Relaxed structures from a DFT study of F on S's site in free-standing monolayer 2H-MoS2

They can include metastable forms and reference structures, such as a clean host or a free molecule. Learned potentials proposed many of the starting structures, and made any amorphous part.

A slab (FMo36S71, charge +2, net moment 1 μB), relaxed in r2SCAN+rVV10:
108
Lattice="19.0338 0 0 -9.5169 16.4837 0 0 0 19" pbc="T T F"
S 0.002 1.831 7.912
S 3.173 1.856 7.943
S 15.865 1.857 7.938
S -1.607 4.565 7.94
S 1.608 4.564 7.942
S -7.951 15.556 7.943
S 7.956 15.557 7.94
S 6.342 1.839 7.972
S 9.517 1.836 7.975
S 12.693 1.839 7.968
S 4.764 4.581 7.973
S 7.931 4.581 7.978
S 11.102 4.581 7.977
S 14.27 4.582 7.971
S -3.178 7.319 7.97
S 0 7.316 7.96
S 3.177 7.318 7.971
S 6.347 7.324 7.978
S 9.516 7.325 7.98
S 12.685 7.325 7.978
S -4.764 10.07 7.977
S -1.59 10.067 7.971
S 1.589 10.067 7.97
S 4.763 10.07 7.975
S 7.933 10.071 7.978
S 11.101 10.071 7.979
S -6.353 12.82 7.973
S -3.179 12.82 7.972
S -0.001 12.82 7.971
S 3.178 12.82 7.969
S 6.354 12.82 7.969
S 9.518 12.814 7.973
S -4.766 15.572 7.962
S -1.59 15.572 7.971
S 1.59 15.572 7.969
S 4.768 15.573 7.957
Mo 0.002 0.013 9.472
Mo 3.146 0.016 9.497
Mo 6.335 0.006 9.522
Mo 9.518 0.003 9.524
Mo 12.701 0.006 9.517
Mo 15.891 0.016 9.492
Mo -1.575 2.741 9.471
Mo 1.577 2.741 9.473
Mo 4.75 2.75 9.527
Mo 7.928 2.749 9.53
Mo 11.107 2.749 9.527
Mo 14.286 2.749 9.522
Mo 0 5.461 9.495
Mo 3.169 5.484 9.526
Mo 6.345 5.494 9.533
Mo 9.517 5.494 9.533
Mo 12.689 5.494 9.531
Mo 15.864 5.484 9.524
Mo -1.587 8.228 9.52
Mo 1.586 8.229 9.52
Mo 4.759 8.237 9.53
Mo 7.931 8.241 9.534
Mo 11.102 8.241 9.534
Mo 14.274 8.236 9.529
Mo -3.176 10.986 9.526
Mo 0 10.984 9.522
Mo 3.175 10.987 9.524
Mo 6.349 10.991 9.529
Mo 9.516 10.989 9.533
Mo 12.684 10.99 9.531
Mo -4.77 13.742 9.522
Mo -1.59 13.738 9.523
Mo 1.591 13.738 9.52
Mo 4.77 13.742 9.517
Mo 7.938 13.744 9.524
Mo 11.096 13.743 9.527
F 0.002 1.831 10.705
S 3.128 1.839 11.055
S 6.335 1.831 11.08
S 9.518 1.831 11.08
S 12.702 1.831 11.076
S 15.909 1.837 11.052
S -1.569 4.535 11.053
S 1.568 4.535 11.054
S 4.754 4.576 11.085
S 7.93 4.577 11.087
S 11.105 4.576 11.086
S 14.28 4.575 11.082
S -3.168 7.315 11.078
S 0 7.292 11.063
S 3.167 7.317 11.079
S 6.342 7.325 11.087
S 9.516 7.325 11.088
S 12.69 7.324 11.087
S -4.759 10.072 11.082
S -1.585 10.063 11.074
S 1.586 10.064 11.073
S 4.759 10.074 11.08
S 7.93 10.075 11.087
S 11.102 10.074 11.088
S -6.351 12.83 11.081
S -3.18 12.825 11.075
S 0.001 12.82 11.072
S 3.181 12.826 11.072
S 6.35 12.831 11.077
S 9.516 12.826 11.085
S -7.959 15.606 11.055
S -4.786 15.584 11.065
S -1.593 15.571 11.074
S 1.596 15.571 11.072
S 4.789 15.585 11.06
S 7.961 15.606 11.053

A slab (FMo36S71, charge +1), relaxed in r2SCAN+rVV10:
108
Lattice="19.0338 0 0 -9.5169 16.4837 0 0 0 19" pbc="T T F"
S 0.002 1.831 7.911
S 3.174 1.856 7.94
S 15.863 1.857 7.938
S -1.608 4.567 7.938
S 1.608 4.566 7.939
S -7.951 15.555 7.941
S 7.954 15.555 7.939
S 6.344 1.838 7.969
S 9.517 1.835 7.972
S 12.692 1.838 7.967
S 4.765 4.582 7.97
S 7.933 4.581 7.975
S 11.102 4.581 7.974
S 14.269 4.583 7.969
S -3.178 7.321 7.967
S 0 7.319 7.957
S 3.178 7.321 7.968
S 6.348 7.326 7.975
S 9.517 7.326 7.977
S 12.686 7.326 7.974
S -4.762 10.071 7.972
S -1.589 10.069 7.967
S 1.588 10.07 7.967
S 4.762 10.071 7.972
S 7.933 10.07 7.975
S 11.101 10.07 7.975
S -6.351 12.818 7.969
S -3.177 12.82 7.968
S 0 12.82 7.967
S 3.177 12.82 7.966
S 6.352 12.819 7.967
S 9.517 12.812 7.97
S -4.763 15.571 7.959
S -1.588 15.571 7.968
S 1.589 15.571 7.967
S 4.766 15.571 7.956
Mo 0.002 0.011 9.471
Mo 3.148 0.015 9.495
Mo 6.337 0.005 9.52
Mo 9.517 0.002 9.524
Mo 12.699 0.005 9.518
Mo 15.89 0.015 9.492
Mo -1.575 2.742 9.469
Mo 1.578 2.742 9.47
Mo 4.752 2.75 9.524
Mo 7.929 2.749 9.529
Mo 11.106 2.749 9.528
Mo 14.285 2.749 9.522
Mo 0 5.464 9.493
Mo 3.17 5.486 9.523
Mo 6.346 5.495 9.532
Mo 9.517 5.494 9.533
Mo 12.689 5.495 9.531
Mo 15.864 5.486 9.522
Mo -1.587 8.231 9.518
Mo 1.586 8.231 9.518
Mo 4.759 8.238 9.528
Mo 7.931 8.241 9.533
Mo 11.103 8.241 9.533
Mo 14.275 8.238 9.528
Mo -3.174 10.987 9.524
Mo 0 10.985 9.521
Mo 3.174 10.988 9.524
Mo 6.348 10.99 9.528
Mo 9.517 10.988 9.532
Mo 12.686 10.99 9.529
Mo -4.767 13.741 9.52
Mo -1.589 13.738 9.522
Mo 1.59 13.738 9.521
Mo 4.768 13.741 9.518
Mo 7.938 13.743 9.523
Mo 11.098 13.742 9.524
F 0.003 1.831 10.705
S 3.13 1.838 11.053
S 6.336 1.831 11.08
S 9.518 1.83 11.082
S 12.7 1.831 11.078
S 15.907 1.837 11.051
S -1.569 4.538 11.051
S 1.569 4.536 11.053
S 4.755 4.577 11.084
S 7.93 4.577 11.088
S 11.105 4.577 11.087
S 14.28 4.576 11.082
S -3.167 7.317 11.078
S 0 7.295 11.062
S 3.167 7.318 11.079
S 6.343 7.326 11.088
S 9.517 7.325 11.089
S 12.691 7.325 11.088
S -4.758 10.073 11.083
S -1.585 10.065 11.075
S 1.585 10.065 11.075
S 4.758 10.074 11.082
S 7.93 10.075 11.088
S 11.104 10.074 11.088
S -6.349 12.828 11.08
S -3.178 12.824 11.076
S 0.001 12.82 11.075
S 3.179 12.825 11.075
S 6.349 12.829 11.078
S 9.517 12.825 11.084
S -7.957 15.604 11.053
S -4.784 15.583 11.065
S -1.592 15.57 11.076
S 1.594 15.57 11.075
S 4.786 15.583 11.062
S 7.96 15.604 11.052

A slab (FMo36S71, net moment 1 μB), relaxed in r2SCAN+rVV10:
108
Lattice="19.0338 0 0 -9.5169 16.4837 0 0 0 19" pbc="T T F"
S 3.227 1.814 7.887
S 1.599 4.633 7.887
S 4.775 4.588 7.949
S 0.007 1.835 7.952
S 6.368 1.827 7.957
S 9.526 1.831 7.979
S 12.691 1.835 7.982
S 15.863 1.85 7.967
S -1.609 4.549 7.975
S 7.944 4.582 7.975
S 11.109 4.582 7.991
S 14.274 4.581 7.995
S -3.177 7.315 7.998
S -0.01 7.327 7.97
S 3.18 7.347 7.956
S 6.354 7.335 7.975
S 9.524 7.33 7.993
S 12.691 7.326 8.001
S -4.763 10.07 8.002
S -1.593 10.07 7.989
S 1.583 10.077 7.976
S 4.763 10.08 7.979
S 7.937 10.076 7.991
S 11.105 10.074 8.001
S -6.356 12.821 7.997
S -3.178 12.815 7.989
S -0.003 12.818 7.982
S 3.172 12.821 7.978
S 6.349 12.82 7.982
S 9.519 12.818 7.995
S -7.968 15.562 7.974
S -4.761 15.557 7.97
S -1.584 15.563 7.976
S 1.587 15.567 7.978
S 4.759 15.568 7.971
S 7.948 15.56 7.967
Mo 1.653 2.785 9.367
Mo 3.155 0.01 9.503
Mo 6.343 0.003 9.522
Mo 9.518 -0.001 9.533
Mo 12.692 0 9.532
Mo 15.871 0.005 9.516
Mo 19.012 0.017 9.518
Mo 4.767 2.742 9.491
Mo 7.934 2.746 9.528
Mo 11.106 2.746 9.541
Mo 14.277 2.744 9.542
Mo 17.452 2.719 9.518
Mo 0 5.473 9.503
Mo 3.173 5.503 9.49
Mo 6.349 5.496 9.521
Mo 9.519 5.494 9.543
Mo -1.585 8.235 9.541
Mo 1.588 8.238 9.522
Mo 4.76 8.244 9.528
Mo 7.932 8.243 9.543
Mo -0.001 10.986 9.538
Mo 3.172 10.989 9.533
Mo 6.345 10.991 9.541
Mo -4.763 13.74 9.541
Mo -1.588 13.736 9.538
Mo 1.587 13.736 9.534
Mo 4.761 13.738 9.532
Mo 7.929 13.738 9.542
Mo 12.691 5.492 9.554
Mo 15.868 5.478 9.552
Mo -4.757 8.236 9.557
Mo 11.104 8.242 9.556
Mo -6.348 10.992 9.557
Mo -3.173 10.988 9.55
Mo 9.517 10.991 9.554
Mo 11.092 13.75 9.552
F -0.233 1.697 10.828
S 3.121 1.855 11.022
S 1.582 4.521 11.022
S 6.331 1.836 11.073
S 9.513 1.829 11.09
S 12.69 1.825 11.095
S 15.878 1.826 11.081
S -1.551 4.535 11.078
S 4.747 4.572 11.052
S 7.923 4.576 11.087
S 11.1 4.573 11.103
S 14.279 4.569 11.107
S -3.161 7.314 11.105
S 0.009 7.299 11.074
S 3.17 7.311 11.073
S 6.338 7.32 11.087
S 9.512 7.323 11.104
S 12.69 7.323 11.113
S -4.757 10.074 11.11
S -1.581 10.067 11.099
S 1.588 10.064 11.087
S 4.755 10.07 11.09
S 7.925 10.073 11.103
S 11.101 10.075 11.113
S -6.349 12.836 11.105
S -3.174 12.827 11.099
S 0.001 12.821 11.092
S 3.174 12.822 11.089
S 6.34 12.824 11.095
S 9.511 12.828 11.107
S -7.95 15.62 11.078
S -4.777 15.589 11.074
S -1.593 15.573 11.086
S 1.588 15.568 11.089
S 4.77 15.574 11.081
S 7.935 15.584 11.08

A slab (FMo36S71, net moment 1 μB), relaxed in r2SCAN+rVV10:
108
Lattice="19.0338 0 0 -9.5169 16.4837 0 0 0 19" pbc="T T F"
S 15.806 1.815 7.887
S -1.6 4.635 7.887
S 14.258 4.589 7.949
S -0.009 1.836 7.952
S 6.342 1.836 7.982
S 9.507 1.832 7.979
S 12.665 1.828 7.957
S 3.169 1.851 7.967
S 1.608 4.55 7.975
S 4.759 4.582 7.995
S 7.924 4.583 7.991
S 11.089 4.583 7.976
S -3.181 7.349 7.957
S 0.009 7.329 7.97
S 3.176 7.316 7.997
S 6.342 7.327 8.001
S 9.509 7.331 7.993
S 12.679 7.336 7.976
S -4.764 10.081 7.979
S -1.584 10.078 7.977
S 1.592 10.072 7.989
S 4.762 10.071 8.002
S 7.929 10.075 8.001
S 11.096 10.077 7.991
S -6.35 12.821 7.982
S -3.173 12.822 7.978
S 0.002 12.819 7.983
S 3.177 12.816 7.989
S 6.355 12.822 7.997
S 9.514 12.819 7.995
S -7.949 15.561 7.967
S -4.76 15.569 7.971
S -1.588 15.568 7.978
S 1.583 15.564 7.977
S 4.761 15.558 7.97
S 7.967 15.563 7.974
Mo 17.379 2.787 9.366
Mo 0.02 0.018 9.518
Mo 3.161 0.006 9.516
Mo 6.341 0.001 9.533
Mo 9.515 0 9.534
Mo 12.69 0.004 9.522
Mo 15.879 0.011 9.503
Mo 1.58 2.721 9.518
Mo 4.756 2.745 9.542
Mo 7.927 2.747 9.541
Mo 11.099 2.747 9.528
Mo 14.266 2.743 9.491
Mo -3.174 5.505 9.491
Mo -0.001 5.474 9.503
Mo 9.514 5.495 9.544
Mo 12.684 5.497 9.521
Mo -4.761 8.245 9.528
Mo -1.589 8.239 9.522
Mo 1.584 8.236 9.541
Mo 11.101 8.244 9.544
Mo -6.346 10.992 9.541
Mo -3.173 10.99 9.534
Mo 0 10.987 9.538
Mo -7.93 13.739 9.542
Mo -4.762 13.739 9.533
Mo -1.588 13.737 9.535
Mo 1.588 13.737 9.538
Mo 4.763 13.741 9.541
Mo 3.165 5.478 9.552
Mo 6.342 5.493 9.554
Mo 4.756 8.237 9.557
Mo 7.929 8.243 9.556
Mo 3.173 10.989 9.55
Mo 6.347 10.993 9.557
Mo 9.517 10.992 9.554
Mo 7.941 13.751 9.552
F 0.231 1.698 10.828
S 15.913 1.857 11.022
S -1.582 4.522 11.022
S 3.155 1.827 11.081
S 6.342 1.826 11.095
S 9.52 1.83 11.091
S 12.702 1.837 11.073
S 1.55 4.537 11.079
S 4.754 4.57 11.107
S 7.933 4.574 11.103
S 11.11 4.577 11.088
S 14.286 4.573 11.052
S -3.171 7.313 11.073
S -0.01 7.3 11.074
S 3.161 7.315 11.105
S 6.343 7.324 11.113
S 9.52 7.324 11.104
S 12.695 7.321 11.088
S -4.756 10.072 11.091
S -1.588 10.065 11.087
S 1.58 10.068 11.099
S 4.756 10.075 11.11
S 7.932 10.076 11.113
S 11.108 10.074 11.103
S -6.341 12.825 11.095
S -3.175 12.823 11.089
S -0.002 12.822 11.092
S 3.174 12.828 11.099
S 6.349 12.836 11.105
S 9.522 12.829 11.107
S -7.936 15.585 11.081
S -4.771 15.575 11.082
S -1.589 15.569 11.089
S 1.592 15.574 11.087
S 4.776 15.59 11.074
S 7.949 15.621 11.079

A slab (FMo36S71, charge +1), relaxed in HSE06:
108
Lattice="18.902 0 0 -9.451 16.3696 0 0 0 19" pbc="T T F"
S 0.001 1.819 7.919
S 3.151 1.844 7.947
S 15.753 1.845 7.945
S -1.598 4.534 7.945
S 1.598 4.533 7.946
S -7.897 15.447 7.947
S 7.9 15.447 7.945
S 6.3 1.826 7.974
S 9.451 1.823 7.977
S 12.602 1.826 7.972
S 4.733 4.551 7.975
S 7.878 4.55 7.981
S 11.024 4.55 7.981
S 14.169 4.551 7.974
S -3.156 7.271 7.972
S 0 7.268 7.962
S 3.156 7.271 7.972
S 6.304 7.275 7.981
S 9.451 7.275 7.984
S 12.597 7.275 7.981
S -4.73 10.001 7.978
S -1.578 10 7.971
S 1.577 10 7.971
S 4.73 10.001 7.976
S 7.878 10 7.981
S 11.024 10 7.981
S -6.307 12.729 7.974
S -3.155 12.732 7.972
S -0.001 12.732 7.971
S 3.154 12.732 7.97
S 6.308 12.729 7.972
S 9.451 12.724 7.975
S -4.732 15.464 7.964
S -1.577 15.464 7.972
S 1.577 15.464 7.971
S 4.732 15.464 7.961
Mo 0.001 0.009 9.471
Mo 3.125 0.015 9.494
Mo 6.292 0.005 9.517
Mo 9.451 0.002 9.521
Mo 12.61 0.005 9.514
Mo 15.778 0.015 9.491
Mo -1.567 2.724 9.471
Mo 1.568 2.724 9.471
Mo 4.718 2.73 9.521
Mo 7.873 2.73 9.526
Mo 11.029 2.73 9.525
Mo 14.184 2.73 9.519
Mo 0 5.426 9.492
Mo 3.148 5.449 9.52
Mo 15.753 5.449 9.52
Mo 6.301 5.457 9.529
Mo 9.451 5.456 9.532
Mo 12.601 5.457 9.529
Mo -1.576 8.174 9.515
Mo 1.575 8.175 9.515
Mo 4.726 8.181 9.525
Mo 7.876 8.185 9.532
Mo 11.026 8.184 9.532
Mo 14.176 8.181 9.526
Mo -3.152 10.912 9.521
Mo 0 10.909 9.517
Mo 3.152 10.912 9.52
Mo 6.304 10.914 9.525
Mo 9.451 10.912 9.529
Mo 12.598 10.914 9.527
Mo -4.735 13.646 9.517
Mo -1.578 13.643 9.518
Mo 1.578 13.643 9.517
Mo 4.735 13.646 9.514
Mo 7.882 13.647 9.52
Mo 11.021 13.646 9.521
F 0.002 1.818 10.699
S 3.112 1.825 11.044
S 15.791 1.824 11.042
S -1.561 4.511 11.043
S 1.56 4.511 11.043
S -7.9 15.491 11.044
S 7.9 15.491 11.043
S 6.293 1.818 11.07
S 9.452 1.818 11.072
S 12.61 1.818 11.068
S 4.722 4.545 11.073
S 7.875 4.546 11.079
S 11.028 4.545 11.078
S 14.18 4.545 11.072
S 0 7.246 11.052
S -3.146 7.268 11.068
S 3.145 7.269 11.068
S 6.298 7.275 11.078
S 9.451 7.275 11.081
S 12.603 7.275 11.078
S -4.725 10.004 11.073
S -1.574 9.996 11.065
S 1.574 9.996 11.064
S 4.724 10.004 11.071
S 7.875 10.005 11.078
S 11.027 10.005 11.079
S -6.305 12.739 11.07
S -3.156 12.736 11.065
S 0 12.732 11.063
S 3.156 12.737 11.063
S 6.304 12.74 11.068
S 9.451 12.736 11.073
S -4.75 15.474 11.054
S -1.581 15.462 11.065
S 1.583 15.462 11.064
S 4.751 15.474 11.051

A slab (FMo36S71, net moment 1 μB), relaxed in HSE06:
108
Lattice="18.902 0 0 -9.451 16.3696 0 0 0 19" pbc="T T F"
S 3.209 1.796 7.896
S 1.584 4.608 7.896
S 0.007 1.822 7.969
S 6.325 1.812 7.964
S 9.46 1.818 7.985
S 12.604 1.822 7.99
S 15.757 1.839 7.982
S -1.599 4.516 7.99
S 14.176 4.55 8.004
S 4.742 4.556 7.957
S 7.889 4.55 7.981
S 11.033 4.551 7.998
S -3.155 7.265 8.007
S -0.012 7.277 7.982
S 3.157 7.299 7.964
S 6.31 7.285 7.981
S 9.458 7.28 7.999
S 12.603 7.276 8.009
S -4.73 10.001 8.01
S -1.583 10.001 7.998
S 1.571 10.008 7.985
S 4.729 10.011 7.985
S 7.882 10.008 7.998
S 11.028 10.005 8.009
S -6.312 12.732 8.007
S -3.156 12.726 7.998
S -0.004 12.73 7.991
S 3.15 12.733 7.985
S 6.305 12.732 7.989
S 9.453 12.73 8.004
S -4.73 15.449 7.982
S -7.914 15.455 7.99
S -1.573 15.454 7.985
S 1.576 15.459 7.985
S 4.727 15.461 7.98
S 7.895 15.454 7.982
Mo 1.649 2.77 9.368
Mo 3.133 0.006 9.51
Mo 6.3 0.003 9.523
Mo 9.452 -0.001 9.533
Mo 12.604 0 9.532
Mo 15.76 0.005 9.521
Mo 18.88 0.014 9.529
Mo 4.737 2.723 9.49
Mo 7.88 2.728 9.526
Mo 11.029 2.727 9.539
Mo 14.177 2.726 9.544
Mo 17.329 2.702 9.529
Mo -0.004 5.438 9.51
Mo 3.151 5.468 9.49
Mo 6.305 5.459 9.519
Mo 9.453 5.456 9.541
Mo -1.575 8.179 9.543
Mo 1.577 8.182 9.523
Mo 4.727 8.188 9.526
Mo 7.877 8.187 9.541
Mo -0.001 10.911 9.539
Mo 3.15 10.914 9.533
Mo 6.301 10.915 9.539
Mo -4.73 13.643 9.544
Mo -1.577 13.641 9.539
Mo 1.575 13.641 9.534
Mo 4.727 13.643 9.532
Mo 7.874 13.642 9.544
Mo 15.756 5.442 9.555
Mo 12.603 5.455 9.553
Mo 11.027 8.185 9.555
Mo 14.177 8.18 9.557
Mo -3.152 10.912 9.551
Mo 9.45 10.915 9.553
Mo 12.598 10.916 9.557
Mo 11.016 13.652 9.555
F -0.247 1.676 10.837
S 3.106 1.845 11.017
S 1.576 4.495 11.016
S 4.715 4.541 11.042
S 6.29 1.824 11.064
S 9.447 1.817 11.081
S 12.6 1.813 11.086
S 15.76 1.813 11.078
S -1.544 4.511 11.076
S 7.868 4.545 11.077
S 11.022 4.542 11.093
S 14.177 4.539 11.1
S -3.142 7.266 11.099
S 0.009 7.252 11.069
S 3.15 7.263 11.064
S 6.295 7.269 11.077
S 9.446 7.272 11.093
S 12.601 7.272 11.104
S -4.724 10.004 11.103
S -1.57 9.999 11.092
S 1.577 9.996 11.079
S 4.722 10.001 11.081
S 7.87 10.002 11.093
S 11.023 10.005 11.104
S -6.305 12.744 11.099
S -3.151 12.738 11.092
S 0.001 12.732 11.084
S 3.151 12.733 11.08
S 6.295 12.734 11.086
S 9.444 12.737 11.1
S -7.892 15.505 11.076
S -4.741 15.479 11.069
S -1.581 15.466 11.079
S 1.577 15.46 11.08
S 4.734 15.465 11.075
S 7.875 15.47 11.078

A slab (FMo36S71, charge -1), relaxed in r2SCAN+rVV10:
108
Lattice="19.0338 0 0 -9.5169 16.4837 0 0 0 19" pbc="T T F"
S 3.236 1.812 7.874
S 1.6 4.639 7.875
S 4.78 4.591 7.941
S -0.006 1.828 7.961
S 6.373 1.825 7.953
S 9.527 1.83 7.984
S 12.692 1.831 7.992
S 15.875 1.845 7.999
S -1.604 4.528 8.002
S 7.949 4.582 7.979
S 11.115 4.582 8.003
S 14.282 4.577 8.013
S -3.173 7.302 8.016
S -0.011 7.33 7.97
S 6.357 7.339 7.979
S 9.529 7.333 8.003
S 12.695 7.325 8.017
S 3.181 7.352 7.953
S -4.764 10.07 8.016
S -1.596 10.068 7.998
S 1.581 10.08 7.979
S 4.763 10.082 7.984
S 7.94 10.083 8.003
S 11.106 10.079 8.017
S -6.365 12.832 8.017
S -3.18 12.813 7.998
S -0.005 12.816 7.987
S 3.17 12.821 7.985
S 6.346 12.822 7.992
S 9.519 12.828 8.013
S -7.983 15.579 8.002
S -4.758 15.555 7.969
S -1.581 15.559 7.978
S 1.586 15.565 7.984
S 4.757 15.566 7.983
S 7.951 15.573 8
Mo 1.647 2.777 9.323
Mo 3.169 0.025 9.497
Mo 6.345 0.002 9.521
Mo 4.77 2.743 9.479
Mo 7.934 2.745 9.53
Mo 11.104 2.742 9.549
Mo 0.018 5.476 9.499
Mo 3.174 5.505 9.478
Mo 6.35 5.497 9.519
Mo 1.588 8.239 9.521
Mo 4.758 8.245 9.53
Mo -0.002 10.986 9.543
Mo 3.17 10.989 9.538
Mo 6.341 10.992 9.55
Mo -1.588 13.735 9.543
Mo 1.583 13.734 9.54
Mo 4.754 13.736 9.543
Mo -0.001 16.481 9.538
Mo 3.17 16.479 9.543
Mo 6.34 16.481 9.541
Mo 19.002 0.051 9.564
Mo 14.268 2.741 9.557
Mo 17.473 2.695 9.564
Mo 9.521 5.494 9.551
Mo 12.696 5.49 9.568
Mo 15.873 5.465 9.574
Mo -4.753 8.235 9.571
Mo -1.58 8.234 9.55
Mo 7.933 8.246 9.551
Mo 11.107 8.244 9.569
Mo -6.347 10.998 9.572
Mo -3.172 10.988 9.561
Mo 9.517 10.998 9.569
Mo -4.761 13.745 9.55
Mo 7.922 13.733 9.558
Mo 11.083 13.762 9.574
F -0.395 1.608 10.996
S 3.098 1.868 11.008
S 1.582 4.491 11.006
S 4.743 4.57 11.042
S 6.325 1.835 11.071
S 9.508 1.827 11.095
S 12.682 1.82 11.107
S 15.858 1.821 11.101
S -1.522 4.536 11.101
S 7.92 4.575 11.088
S 11.099 4.571 11.111
S 14.281 4.563 11.126
S -3.153 7.309 11.117
S 0.018 7.294 11.074
S 3.166 7.305 11.071
S 6.336 7.318 11.088
S 9.512 7.323 11.112
S 12.693 7.322 11.125
S -4.754 10.076 11.122
S -1.578 10.067 11.107
S 1.587 10.061 11.089
S 4.75 10.067 11.095
S 7.922 10.074 11.112
S 11.102 10.079 11.126
S -6.349 12.846 11.117
S -3.173 12.83 11.107
S -0.002 12.819 11.098
S 3.167 12.817 11.096
S 6.331 12.82 11.108
S 9.507 12.834 11.126
S -7.934 15.648 11.1
S -4.775 15.599 11.074
S -1.595 15.574 11.089
S 1.582 15.564 11.095
S 4.756 15.566 11.099
S 7.921 15.572 11.101

A slab (FMo36S71, charge -1, net moment 2 μB), relaxed in r2SCAN+rVV10:
108
Lattice="19.0338 0 0 -9.5169 16.4837 0 0 0 19" pbc="T T F"
S 0 1.834 7.944
S 3.208 1.814 7.908
S 15.829 1.815 7.908
S -1.601 4.617 7.903
S 1.601 4.615 7.903
S 6.358 1.825 7.958
S 9.518 1.828 7.97
S 12.677 1.825 7.957
S 4.766 4.58 7.958
S 7.934 4.578 7.972
S 11.1 4.578 7.972
S 14.268 4.58 7.958
S -3.178 7.339 7.961
S 0 7.345 7.951
S 3.179 7.338 7.961
S 6.348 7.329 7.976
S 9.517 7.327 7.982
S 12.687 7.329 7.976
S -4.761 10.078 7.979
S -1.588 10.083 7.97
S 1.588 10.083 7.97
S 4.762 10.077 7.979
S 7.933 10.074 7.986
S 11.102 10.074 7.986
S -6.349 12.821 7.981
S -3.173 12.82 7.975
S 0 12.822 7.973
S 3.174 12.82 7.974
S 6.35 12.82 7.981
S 9.517 12.816 7.986
S -7.956 15.559 7.969
S -4.758 15.559 7.965
S -1.584 15.564 7.969
S 1.585 15.564 7.969
S 4.76 15.56 7.964
S 7.957 15.559 7.968
Mo 1.628 2.775 9.398
Mo 17.409 2.779 9.398
Mo 0 0 9.527
Mo 6.345 -0.001 9.519
Mo 12.69 -0.001 9.519
Mo 4.762 2.735 9.498
Mo 7.931 2.743 9.525
Mo 11.104 2.743 9.524
Mo 14.273 2.736 9.498
Mo -3.166 5.496 9.501
Mo -0.001 5.495 9.483
Mo 3.166 5.495 9.5
Mo 6.344 5.491 9.523
Mo 9.517 5.491 9.531
Mo 12.69 5.491 9.523
Mo -4.757 8.242 9.528
Mo -1.585 8.247 9.516
Mo 1.586 8.246 9.516
Mo 4.757 8.241 9.528
Mo 7.93 8.24 9.537
Mo 11.104 8.24 9.537
Mo -6.345 10.991 9.538
Mo -3.171 10.992 9.531
Mo 0 10.991 9.527
Mo 3.172 10.992 9.531
Mo 6.345 10.99 9.538
Mo 9.517 10.988 9.543
Mo -7.934 13.739 9.539
Mo -4.757 13.738 9.53
Mo -1.586 13.737 9.528
Mo 1.587 13.737 9.528
Mo 4.758 13.738 9.529
Mo 7.934 13.738 9.539
Mo -6.355 16.481 9.507
Mo 0.001 16.481 9.526
Mo 6.357 16.481 9.507
F -0.004 1.578 10.882
S 3.121 1.846 11.033
S 15.914 1.846 11.031
S -1.558 4.536 11.031
S 1.558 4.533 11.029
S 6.334 1.829 11.073
S 9.518 1.828 11.081
S 12.702 1.829 11.073
S 4.743 4.566 11.058
S 7.926 4.573 11.082
S 11.109 4.573 11.082
S 14.291 4.566 11.058
S -3.162 7.314 11.072
S 0 7.311 11.057
S 3.162 7.313 11.072
S 6.338 7.318 11.085
S 9.517 7.32 11.09
S 12.696 7.318 11.085
S -4.754 10.071 11.088
S -1.584 10.07 11.081
S 1.584 10.069 11.081
S 4.755 10.071 11.088
S 7.928 10.071 11.095
S 11.106 10.071 11.095
S -6.342 12.826 11.09
S -3.171 12.824 11.086
S 0.001 12.821 11.084
S 3.172 12.824 11.086
S 6.342 12.826 11.09
S 9.517 12.823 11.097
S -7.933 15.587 11.079
S -4.768 15.578 11.072
S -1.589 15.57 11.08
S 1.591 15.57 11.08
S 4.77 15.578 11.071
S 7.934 15.587 11.079
